Relaxed crystal structures

MnP4O11 (P21/c), relaxed in r2SCAN+U:
{"group": "P2_1/c", "cell": {"a": 8.284, "b": 12.501, "c": 11.423, "beta": 131.36}, "sites": [["Mn", "4e", 0.0086, 0.469, 0.2368], ["P", "4e", 0.0006, 0.7113, 0.4001], ["P", "4e", 0.3445, 0.5035, 0.1598], ["P", "4e", 0.3508, 0.1517, 0.1007], ["P", "4e", 0.3504, 0.6672, 0.732], ["O", "4e", 0.0018, 0.6023, 0.3521], ["O", "4e", 0.0368, 0.1926, 0.6885], ["O", "4e", 0.1661, 0.2172, 0.0695], ["O", "4e", 0.2115, 0.5316, 0.1984], ["O", "4e", 0.2242, 0.7334, 0.578], ["O", "4e", 0.2209, 0.6047, 0.751], ["O", "4e", 0.2598, 0.0131, 0.5001], ["O", "4e", 0.2915, 0.0829, 0.9746], ["O", "4e", 0.4644, 0.0933, 0.26], ["O", "4e", 0.4849, 0.1017, 0.7643], ["O", "4e", 0.4873, 0.7435, 0.3625]]}
